Relaxed crystal structures

Bi3SbSe6 (Cm), relaxed in r2SCAN+rVV10:
{"group": "Cm", "cell": {"a": 19.645, "b": 4.114, "c": 7.139, "beta": 96.96}, "sites": [["Sb", "2a", 0.1, 0, 0.7], ["Bi", "2a", 0.5953, 0, 0.204], ["Bi", "2a", 0.9023, 0, 0.3039], ["Bi", "2a", 0.3985, 0, 0.8044], ["Se", "2a", -0.0004, 0, 0.0052], ["Se", "2a", 0.5004, 0, 0.5033], ["Se", "2a", 0.1764, 0, 0.4068], ["Se", "2a", 0.6758, 0, 0.8851], ["Se", "2a", 0.8199, 0, 0.6105], ["Se", "2a", 0.3198, 0, 0.1106]]}

Bi3SbSe6 (R-3m), relaxed in r2SCAN+rVV10:
{"group": "R-3m", "cell": {"a": 8.234, "c": 29.24}, "sites": [["Sb", "6c", 0, 0, 0.399], ["Bi", "18h", 0.4991, 0.5009, 0.399], ["Se", "3a", 0, 0, 0], ["Se", "9e", 0.5, 0, 0], ["Se", "6c", 0, 0, 0.2134], ["Se", "18h", 0.4948, 0.5052, 0.2151]]}
